Relaxed structures from a DFT study of PF3 adsorbed on hydroxylated α-Al2O3(0001), with 15.3 bridging OH per nm²

They can include metastable forms and reference structures, such as a clean host or a free molecule. Learned potentials proposed many of the starting structures, and made any amorphous part.

The free adsorbate (3 F and 1 P atoms), relaxed in r2SCAN+rVV10:
4
pbc="F F F"
P 0.236 0.072 0.53
F 0.396 -1.304 -0.215
F -1.317 0.23 0.341
F 0.685 1.003 -0.656

A slab (49 Al, 3 F, 21 H, 84 O and 1 P atoms), relaxed in r2SCAN+rVV10 with the first 35 atoms held:
158
Lattice="12.5758 0 0 -6.2879 10.891 0 0 0 24" pbc="T T F"
Al 0.001 0 5
Al 8.085 1.556 5
Al 3.594 3.112 5
Al -0.897 4.668 5
Al 7.187 6.224 5
Al 2.696 7.78 5
Al -1.796 9.335 5
O 11.002 0.59 5.137
O 1.299 1.069 5.137
O 3.871 1.453 5.137
O 6.511 2.146 5.137
O 9.383 2.625 5.137
O -0.621 3.009 5.137
O 2.019 3.702 5.137
O 4.892 4.181 5.137
O 7.464 4.565 5.137
O -2.472 5.258 5.137
O 0.401 5.737 5.137
O 2.972 6.121 5.137
O 5.612 6.814 5.137
O -4.091 7.293 5.137
O -1.519 7.677 5.137
O 1.121 8.369 5.137
O 3.994 8.848 5.137
O 6.565 9.233 5.137
O -3.37 9.925 5.137
O -0.498 10.404 5.137
O 2.074 10.789 5.137
Al 5.391 1.038 6.002
Al 0.899 2.594 6.002
Al 8.984 4.149 6.002
Al 4.492 5.705 6.002
Al 0.001 7.261 6.002
Al -4.49 8.817 6.002
Al 3.594 10.373 6.002
Al 2.696 0.519 6.281
Al 10.78 2.075 6.28
Al 6.289 3.631 6.281
Al 1.797 5.187 6.281
Al -2.693 6.743 6.28
Al 5.39 8.299 6.28
Al 0.899 9.854 6.28
O 4.275 0.066 7.281
O 6.788 0.56 7.278
O 9.597 0.933 7.278
O -0.216 1.621 7.28
O 2.298 2.115 7.278
O 5.106 2.49 7.279
O 7.869 3.178 7.28
O 10.382 3.671 7.278
O 0.615 4.044 7.278
O 3.378 4.733 7.28
O 5.891 5.228 7.279
O 8.7 5.601 7.279
O -1.114 6.289 7.28
O 1.399 6.783 7.277
O 4.209 7.156 7.28
O 6.97 7.845 7.28
O -3.093 8.338 7.278
O -0.284 8.712 7.279
O 2.478 9.401 7.28
O 4.992 9.894 7.278
O -4.775 10.267 7.28
Al 7.188 6.223 8.146
Al 0 -0.001 8.151
Al 8.086 1.555 8.151
Al 3.594 3.111 8.152
Al -0.896 4.666 8.151
Al 2.695 7.778 8.151
Al -1.795 9.334 8.151
Al 5.387 1.038 8.612
Al 0.896 2.593 8.612
Al 8.983 4.149 8.61
Al 4.489 5.707 8.613
Al -0.002 7.261 8.611
Al -4.494 8.819 8.61
Al 3.59 10.374 8.611
O 8.359 0.122 9.462
O 11.187 0.478 9.464
O 1.112 0.961 9.464
O 3.869 1.678 9.464
O 6.694 2.035 9.468
O 9.197 2.52 9.466
O -0.622 3.232 9.463
O 2.204 3.589 9.467
O 4.707 4.079 9.467
O 7.461 4.788 9.46
O -2.288 5.145 9.466
O 0.214 5.631 9.465
O 2.968 6.344 9.461
O 5.8 6.703 9.474
O 8.299 7.19 9.469
O -1.521 7.9 9.464
O 1.304 8.257 9.467
O 3.804 8.743 9.463
O 6.56 9.449 9.466
O -3.185 9.812 9.467
O -0.684 10.3 9.466
Al 2.697 0.518 10.389
Al 10.782 2.072 10.387
Al 6.288 3.629 10.385
Al 1.798 5.185 10.387
Al -2.689 6.74 10.387
Al 5.38 8.3 10.388
Al 0.9 9.853 10.387
Al 12.556 0.02 10.722
Al 8.063 1.577 10.723
Al 3.571 3.131 10.724
Al -0.919 4.686 10.723
Al 7.173 6.236 10.711
Al 2.671 7.799 10.722
Al -1.817 9.356 10.723
O 6.937 0.445 11.609
O 9.603 1.101 11.567
O -0.423 1.539 11.627
O 2.443 1.999 11.605
O 5.114 2.662 11.569
O 7.663 3.101 11.626
O -2.045 3.555 11.608
H 8.42 3.711 11.646
O 0.622 4.211 11.566
O 3.17 4.654 11.627
O 6.052 5.118 11.622
O 8.712 5.765 11.562
O -1.317 6.21 11.626
O 1.548 6.667 11.609
H -0.56 6.821 11.646
O 4.217 7.324 11.557
O 6.788 7.77 11.64
O -2.939 8.221 11.619
H 7.531 8.401 11.598
O -0.276 8.879 11.567
O 2.271 9.321 11.625
O 5.136 9.781 11.598
H 3.025 9.935 11.646
O -4.764 10.428 11.552
O -2.219 10.877 11.628
H 4.822 0.6 11.653
H 0.331 2.152 11.653
H 3.921 5.27 11.652
H 7.327 0.162 12.439
H 2.812 1.714 12.444
H -1.658 3.274 12.44
H 6.471 4.796 12.425
H 1.933 6.387 12.442
H -2.524 7.92 12.431
H 9.773 1.351 12.474
H 5.274 2.916 12.477
H 0.792 4.459 12.474
H 8.854 6.028 12.471
H 4.38 7.524 12.478
H -0.106 9.132 12.474
H 5.463 9.551 12.47
H -4.594 10.611 12.475
F 7.055 9.057 14.111
F 5.54 7.226 14.174
P 7.102 7.479 14.25
F 7.174 7.475 15.836

A slab (49 Al, 3 F, 21 H, 84 O and 1 P atoms), relaxed in r2SCAN+rVV10 with the first 35 atoms held:
158
Lattice="12.5758 0 0 -6.2879 10.891 0 0 0 24" pbc="T T F"
Al 0.001 0 5
Al 8.085 1.556 5
Al 3.594 3.112 5
Al -0.897 4.668 5
Al 7.187 6.224 5
Al 2.696 7.78 5
Al -1.796 9.335 5
O 11.002 0.59 5.137
O 1.299 1.069 5.137
O 3.871 1.453 5.137
O 6.511 2.146 5.137
O 9.383 2.625 5.137
O -0.621 3.009 5.137
O 2.019 3.702 5.137
O 4.892 4.181 5.137
O 7.464 4.565 5.137
O -2.472 5.258 5.137
O 0.401 5.737 5.137
O 2.972 6.121 5.137
O 5.612 6.814 5.137
O -4.091 7.293 5.137
O -1.519 7.677 5.137
O 1.121 8.369 5.137
O 3.994 8.848 5.137
O 6.565 9.233 5.137
O -3.37 9.925 5.137
O -0.498 10.404 5.137
O 2.074 10.789 5.137
Al 5.391 1.038 6.002
Al 0.899 2.594 6.002
Al 8.984 4.149 6.002
Al 4.492 5.705 6.002
Al 0.001 7.261 6.002
Al -4.49 8.817 6.002
Al 3.594 10.373 6.002
Al 2.696 0.519 6.281
Al 10.78 2.075 6.281
Al 6.289 3.631 6.281
Al 1.797 5.187 6.281
Al -2.694 6.743 6.281
Al 5.39 8.299 6.281
Al 0.899 9.854 6.281
O 4.275 0.066 7.28
O 6.789 0.559 7.278
O 9.598 0.933 7.279
O -0.216 1.621 7.28
O 2.298 2.115 7.279
O 5.106 2.49 7.279
O 7.869 3.177 7.28
O 10.382 3.671 7.277
O 0.615 4.045 7.279
O 3.377 4.733 7.281
O 5.89 5.228 7.279
O 8.7 5.601 7.279
O -1.114 6.289 7.28
O 1.4 6.783 7.278
O 4.209 7.156 7.28
O 6.97 7.845 7.281
O -3.093 8.338 7.278
O -0.284 8.712 7.279
O 2.478 9.401 7.28
O 4.992 9.894 7.278
O -4.776 10.267 7.28
Al 7.189 6.222 8.148
Al 0 0 8.151
Al 8.086 1.555 8.151
Al 3.595 3.111 8.152
Al -0.896 4.666 8.151
Al 2.695 7.778 8.15
Al -1.795 9.334 8.151
Al 5.387 1.038 8.612
Al 0.897 2.594 8.612
Al 8.982 4.149 8.611
Al 4.489 5.707 8.613
Al -0.003 7.261 8.612
Al -4.493 8.818 8.611
Al 3.59 10.375 8.611
O 8.36 0.121 9.464
O 11.187 0.48 9.465
O 1.113 0.962 9.466
O 3.869 1.677 9.464
O 6.694 2.034 9.467
O 9.197 2.521 9.466
O -0.622 3.232 9.464
O 2.204 3.59 9.468
O 4.706 4.078 9.467
O 7.459 4.787 9.459
O -2.286 5.145 9.465
O 0.216 5.632 9.466
O 2.972 6.345 9.465
O 5.797 6.704 9.476
O 8.296 7.188 9.469
O -1.521 7.9 9.463
O 1.304 8.257 9.467
O 3.805 8.744 9.463
O 6.561 9.451 9.467
O -3.185 9.813 9.465
O -0.684 10.299 9.466
Al 2.698 0.517 10.389
Al 10.781 2.074 10.388
Al 6.288 3.628 10.387
Al 1.799 5.185 10.389
Al -2.689 6.74 10.39
Al 5.383 8.299 10.384
Al 0.898 9.852 10.388
Al 12.558 0.023 10.722
Al 8.062 1.576 10.721
Al 3.571 3.131 10.725
Al -0.918 4.688 10.722
Al 7.172 6.233 10.714
Al 2.672 7.8 10.721
Al -1.818 9.354 10.723
O 6.936 0.444 11.608
O 9.602 1.102 11.571
O -0.423 1.54 11.629
O 2.443 1.999 11.606
O 5.113 2.658 11.569
O 7.662 3.099 11.625
O -2.044 3.556 11.609
H 8.416 3.712 11.643
O 0.622 4.212 11.569
O 3.171 4.654 11.63
O 6.047 5.115 11.616
O 8.713 5.761 11.553
O -1.32 6.209 11.627
O 1.55 6.668 11.611
O 4.217 7.333 11.573
O 6.787 7.768 11.642
O -2.952 8.225 11.601
H 7.541 8.387 11.619
O -0.278 8.877 11.567
O 2.272 9.322 11.626
O 5.129 9.785 11.589
H 3.021 9.942 11.64
O -4.766 10.429 11.557
O -2.22 10.875 11.628
H 4.82 0.599 11.654
H 0.331 2.153 11.655
H 3.925 5.267 11.654
H -0.57 6.827 11.653
H 7.323 0.163 12.439
H 2.815 1.713 12.443
H -1.651 3.275 12.439
H 6.455 4.822 12.434
H 1.942 6.385 12.44
H 9.759 1.376 12.474
H 5.281 2.911 12.476
H 0.788 4.469 12.475
H 8.881 5.961 12.473
H 4.357 7.609 12.48
H -2.599 7.955 12.452
H -0.111 9.126 12.475
H 5.43 9.553 12.469
H -4.579 10.609 12.477
F 7.238 6.361 14.087
F -4.993 8.72 14.148
P 6.392 7.688 14.244
F 6.349 7.646 15.83

A slab (49 Al, 3 F, 21 H, 84 O and 1 P atoms), relaxed in r2SCAN+rVV10 with the first 35 atoms held:
158
Lattice="12.5758 0 0 -6.2879 10.891 0 0 0 24" pbc="T T F"
Al 0.001 0 5
Al 8.085 1.556 5
Al 3.594 3.112 5
Al -0.897 4.668 5
Al 7.187 6.224 5
Al 2.696 7.78 5
Al -1.796 9.335 5
O 11.002 0.59 5.137
O 1.299 1.069 5.137
O 3.871 1.453 5.137
O 6.511 2.146 5.137
O 9.383 2.625 5.137
O -0.621 3.009 5.137
O 2.019 3.702 5.137
O 4.892 4.181 5.137
O 7.464 4.565 5.137
O -2.472 5.258 5.137
O 0.401 5.737 5.137
O 2.972 6.121 5.137
O 5.612 6.814 5.137
O -4.091 7.293 5.137
O -1.519 7.677 5.137
O 1.121 8.369 5.137
O 3.994 8.848 5.137
O 6.565 9.233 5.137
O -3.37 9.925 5.137
O -0.498 10.404 5.137
O 2.074 10.789 5.137
Al 5.391 1.038 6.002
Al 0.899 2.594 6.002
Al 8.984 4.149 6.002
Al 4.492 5.705 6.002
Al 0.001 7.261 6.002
Al -4.49 8.817 6.002
Al 3.594 10.373 6.002
Al 2.696 0.519 6.281
Al 10.78 2.075 6.281
Al 6.289 3.631 6.281
Al 1.797 5.187 6.281
Al -2.693 6.743 6.28
Al 5.39 8.299 6.281
Al 0.899 9.854 6.28
O 4.275 0.066 7.28
O 6.789 0.56 7.278
O 9.598 0.933 7.278
O -0.216 1.621 7.28
O 2.298 2.115 7.278
O 5.106 2.49 7.279
O 7.869 3.178 7.28
O 10.382 3.671 7.277
O 0.616 4.044 7.279
O 3.378 4.733 7.281
O 5.891 5.228 7.279
O 8.7 5.601 7.279
O -1.114 6.289 7.28
O 1.399 6.782 7.277
O 4.209 7.156 7.28
O 6.97 7.844 7.281
O -3.093 8.338 7.278
O -0.284 8.712 7.278
O 2.478 9.401 7.279
O 4.992 9.894 7.278
O -4.776 10.267 7.28
Al 7.189 6.222 8.148
Al 2.695 7.778 8.15
Al 0 -0.001 8.152
Al 8.086 1.555 8.151
Al 3.594 3.111 8.152
Al -0.896 4.666 8.151
Al -1.795 9.334 8.151
Al 5.387 1.038 8.612
Al 0.897 2.593 8.612
Al 8.982 4.149 8.611
Al 4.489 5.707 8.613
Al -0.002 7.261 8.611
Al -4.494 8.819 8.611
Al 3.59 10.375 8.611
O 8.359 0.121 9.463
O 11.187 0.478 9.466
O 1.112 0.961 9.465
O 3.87 1.678 9.464
O 6.694 2.035 9.467
O 9.197 2.521 9.466
O -0.622 3.231 9.463
O 2.204 3.589 9.467
O 4.707 4.079 9.468
O 7.46 4.788 9.46
O -2.286 5.145 9.465
O 0.215 5.631 9.466
O 2.969 6.344 9.462
O 5.798 6.703 9.477
O 8.298 7.189 9.469
O -1.52 7.9 9.463
O 1.304 8.257 9.466
O 3.804 8.744 9.462
O 6.56 9.45 9.466
O -3.185 9.812 9.465
O -0.684 10.299 9.465
Al 2.697 0.518 10.389
Al 10.782 2.072 10.387
Al 6.288 3.629 10.386
Al 1.798 5.184 10.388
Al -2.687 6.741 10.386
Al 5.38 8.299 10.387
Al 0.899 9.852 10.387
Al 12.556 0.02 10.725
Al 8.062 1.575 10.722
Al 3.571 3.132 10.725
Al -0.918 4.686 10.722
Al 7.173 6.237 10.715
Al 2.671 7.798 10.72
Al -1.817 9.356 10.722
O 6.937 0.444 11.609
O 9.603 1.101 11.568
O -0.424 1.54 11.628
O 2.443 2 11.605
O 5.115 2.661 11.569
O 7.664 3.1 11.626
O -2.044 3.555 11.61
H 8.422 3.708 11.64
O 0.622 4.211 11.567
O 3.17 4.654 11.629
O 6.054 5.118 11.625
O 8.715 5.76 11.553
O -1.319 6.208 11.627
O 1.548 6.667 11.608
O 4.215 7.327 11.564
O 6.789 7.772 11.641
O -2.944 8.222 11.609
H 7.534 8.402 11.602
O -0.277 8.878 11.567
O 2.272 9.321 11.624
O 5.133 9.781 11.596
H 3.024 9.937 11.643
O -4.763 10.428 11.552
O -2.22 10.876 11.627
H 4.821 0.599 11.654
H 0.332 2.151 11.653
H 3.92 5.271 11.654
H -0.564 6.822 11.651
H 7.326 0.161 12.439
H 2.808 1.712 12.444
H -1.649 3.269 12.437
H 6.477 4.806 12.429
H 1.935 6.388 12.441
H -2.552 7.94 12.438
H 9.768 1.357 12.474
H 5.277 2.916 12.477
H 0.792 4.462 12.474
H 8.889 5.959 12.472
H 4.355 7.582 12.476
H -0.109 9.131 12.474
H 5.438 9.546 12.474
H -4.578 10.588 12.476
F -4.964 8.838 14.11
P 6.997 7.388 14.247
F 5.467 7.816 14.162
F 7.038 7.357 15.835

A slab (49 Al, 3 F, 21 H, 84 O and 1 P atoms), relaxed in r2SCAN+rVV10 with the first 35 atoms held:
158
Lattice="12.5758 0 0 -6.2879 10.891 0 0 0 24" pbc="T T F"
Al 0.001 0 5
Al 8.085 1.556 5
Al 3.594 3.112 5
Al -0.897 4.668 5
Al 7.187 6.224 5
Al 2.696 7.78 5
Al -1.796 9.335 5
O 11.002 0.59 5.137
O 1.299 1.069 5.137
O 3.871 1.453 5.137
O 6.511 2.146 5.137
O 9.383 2.625 5.137
O -0.621 3.009 5.137
O 2.019 3.702 5.137
O 4.892 4.181 5.137
O 7.464 4.565 5.137
O -2.472 5.258 5.137
O 0.401 5.737 5.137
O 2.972 6.121 5.137
O 5.612 6.814 5.137
O -4.091 7.293 5.137
O -1.519 7.677 5.137
O 1.121 8.369 5.137
O 3.994 8.848 5.137
O 6.565 9.233 5.137
O -3.37 9.925 5.137
O -0.498 10.404 5.137
O 2.074 10.789 5.137
Al 5.391 1.038 6.002
Al 0.899 2.594 6.002
Al 8.984 4.149 6.002
Al 4.492 5.705 6.002
Al 0.001 7.261 6.002
Al -4.49 8.817 6.002
Al 3.594 10.373 6.002
Al 2.696 0.519 6.28
Al 10.78 2.075 6.28
Al 6.289 3.631 6.281
Al 1.797 5.187 6.281
Al -2.694 6.743 6.281
Al 5.39 8.298 6.281
Al 0.899 9.854 6.281
O 4.276 0.066 7.28
O 6.789 0.559 7.278
O 9.599 0.933 7.28
O -0.217 1.621 7.281
O 2.297 2.115 7.278
O 5.106 2.489 7.279
O 7.868 3.177 7.28
O 10.382 3.671 7.278
O 0.614 4.044 7.28
O 3.377 4.733 7.28
O 5.89 5.227 7.278
O 8.699 5.601 7.279
O -1.114 6.289 7.28
O 1.399 6.782 7.279
O 4.208 7.157 7.279
O 6.97 7.845 7.28
O -3.092 8.338 7.277
O -0.283 8.712 7.279
O 2.479 9.401 7.281
O 4.992 9.896 7.279
O -4.774 10.269 7.279
Al -6.285 10.89 8.148
Al 8.085 1.555 8.15
Al 3.595 3.11 8.151
Al -0.898 4.667 8.151
Al 7.187 6.222 8.151
Al 2.696 7.778 8.152
Al -1.794 9.334 8.151
Al 5.387 1.038 8.612
Al 0.897 2.595 8.611
Al 8.98 4.152 8.611
Al 4.489 5.705 8.612
Al -0.001 7.261 8.612
Al -4.492 8.817 8.611
Al 3.591 10.374 8.613
O 8.361 0.121 9.465
O 11.187 0.48 9.476
O 1.11 0.965 9.469
O 3.868 1.676 9.463
O 6.694 2.034 9.467
O 9.195 2.52 9.463
O -0.625 3.227 9.466
O 2.204 3.59 9.465
O 4.705 4.076 9.466
O 7.462 4.788 9.464
O -2.287 5.147 9.465
O 0.214 5.629 9.466
O 2.971 6.345 9.464
O 5.796 6.701 9.467
O 8.299 7.188 9.466
O -1.52 7.899 9.464
O 1.306 8.257 9.468
O 3.807 8.745 9.468
O 6.561 9.455 9.459
O -3.184 9.813 9.465
O -0.682 10.299 9.466
Al 2.701 0.516 10.39
Al 10.773 2.075 10.384
Al 6.288 3.629 10.388
Al 1.8 5.185 10.389
Al -2.693 6.741 10.388
Al 5.389 8.296 10.387
Al 0.901 9.853 10.389
Al 12.562 0.009 10.714
Al 8.062 1.576 10.721
Al 3.571 3.131 10.723
Al -0.916 4.691 10.722
Al 7.163 6.243 10.721
Al 2.672 7.798 10.725
Al -1.817 9.356 10.722
O 6.94 0.444 11.611
O 9.607 1.109 11.572
O -0.399 1.544 11.642
O 2.438 2.001 11.602
H 0.355 2.164 11.618
O 5.112 2.654 11.567
O 7.662 3.098 11.626
O -2.057 3.561 11.589
H 8.411 3.718 11.641
O 0.624 4.205 11.556
O 3.169 4.651 11.628
O 6.037 5.112 11.608
O 8.704 5.769 11.571
O -1.322 6.207 11.629
O 1.545 6.666 11.606
O 4.215 7.326 11.569
O 6.764 7.766 11.625
O -2.942 8.223 11.609
H 7.519 8.379 11.643
O -0.276 8.879 11.569
O 2.273 9.321 11.63
O 5.149 9.782 11.617
O -4.76 10.429 11.553
O -2.218 10.877 11.627
H 4.82 0.603 11.653
H 3.922 5.266 11.654
H -0.567 6.82 11.655
H 3.026 9.934 11.654
H 7.331 0.161 12.441
H 6.425 4.83 12.44
H 1.916 6.381 12.443
H -2.549 7.942 12.439
H 5.56 9.487 12.434
H 9.75 1.381 12.48
H 2.793 1.73 12.451
H 5.278 2.904 12.475
H -1.755 3.331 12.469
H 0.811 4.382 12.477
H 8.861 6.043 12.474
H 4.382 7.579 12.476
H -0.11 9.136 12.475
H -4.593 10.629 12.473
F 0.075 0.148 14.087
F 0.376 2.513 14.147
P -0.796 1.459 14.244
F 11.739 1.417 15.83
